Relaxed structures: P-3m1 PtSe2(0001) on Cc Cu2GeS3(010)

10 cells of PtSe2(0001) on 3 of Cu2GeS3(010), with [1-100] along [100]; the film is strained by −0.9% and −2.5% in the plane and +2.8% along its normal. The learned potential PET-MAD placed the film on the substrate, for up to three pairs of terminations. DFT then relaxed up to 6 Å on each side of the interface, with the rest of the substrate held and the rest of the film rigid, and the same atoms of each slab alone.

The strained slab of P-3m1 PtSe2(0001) alone (30 Pt and 60 Se atoms), relaxed in r2SCAN+rVV10:
90
Lattice="6.4006 0 0 -0.1133 18.2022 0 0 0 26.88" pbc="T T F"
Se 1.356 0.499 6.68
Se 4.545 2.32 6.682
Se 1.333 4.14 6.681
Se 4.523 5.96 6.682
Se 1.313 7.78 6.679
Se 4.501 9.599 6.682
Se 1.289 11.421 6.681
Se 4.478 13.241 6.682
Se 1.267 15.062 6.681
Se 4.457 16.881 6.681
Pt 5.635 0.505 8.027
Pt 2.423 2.324 8.027
Pt 5.612 4.144 8.027
Pt 2.4 5.964 8.027
Pt 5.591 7.784 8.027
Pt 2.378 9.605 8.027
Pt 5.568 11.425 8.027
Pt 2.355 13.246 8.027
Pt 5.545 15.066 8.027
Pt 2.334 16.886 8.027
Se 3.468 7.789 9.35
Se 3.423 15.07 9.35
Se 3.513 0.509 9.351
Se 0.3 2.329 9.351
Se 3.489 4.149 9.35
Se 0.277 5.968 9.351
Se 0.256 9.61 9.351
Se 3.444 11.429 9.35
Se 0.233 13.249 9.351
Se 0.211 16.89 9.35
Se 1.407 0.527 12.103
Se 4.596 2.347 12.103
Se 1.384 4.167 12.103
Se 4.573 5.987 12.103
Se 1.361 7.808 12.103
Se 4.55 9.628 12.103
Se 1.339 11.448 12.103
Se 4.528 13.268 12.103
Se 1.316 15.089 12.103
Se 4.505 16.909 12.103
Pt 5.682 0.532 13.445
Pt 2.471 2.352 13.445
Pt 5.66 4.173 13.445
Pt 2.448 5.993 13.445
Pt 5.637 7.813 13.445
Pt 2.425 9.633 13.445
Pt 5.614 11.453 13.445
Pt 2.403 13.274 13.445
Pt 5.591 15.094 13.445
Pt 2.38 16.914 13.445
Se 3.558 0.536 14.785
Se 0.347 2.356 14.785
Se 3.535 4.177 14.785
Se 0.324 5.997 14.785
Se 3.513 7.817 14.785
Se 0.301 9.637 14.785
Se 3.49 11.458 14.785
Se 0.279 13.278 14.785
Se 3.467 15.098 14.785
Se 0.256 16.918 14.785
Se 1.462 0.546 17.534
Se 4.651 2.366 17.534
Se 1.44 4.187 17.534
Se 4.629 6.007 17.534
Se 1.417 7.827 17.534
Se 4.606 9.647 17.534
Se 1.394 11.468 17.534
Se 4.583 13.288 17.534
Se 1.371 15.108 17.534
Se 4.561 16.928 17.534
Pt 5.742 0.553 18.857
Pt 2.53 2.373 18.857
Pt 5.719 4.193 18.857
Pt 2.508 6.013 18.857
Pt 5.696 7.834 18.857
Pt 2.485 9.654 18.857
Pt 5.674 11.474 18.857
Pt 2.462 13.294 18.857
Pt 5.651 15.114 18.857
Pt 2.44 16.935 18.857
Se 3.619 0.558 20.201
Se 0.407 2.378 20.201
Se 3.596 4.198 20.201
Se 0.385 6.018 20.201
Se 3.574 7.838 20.201
Se 0.362 9.659 20.201
Se 3.551 11.479 20.201
Se 0.339 13.299 20.201
Se 3.528 15.119 20.201
Se 0.317 16.94 20.201
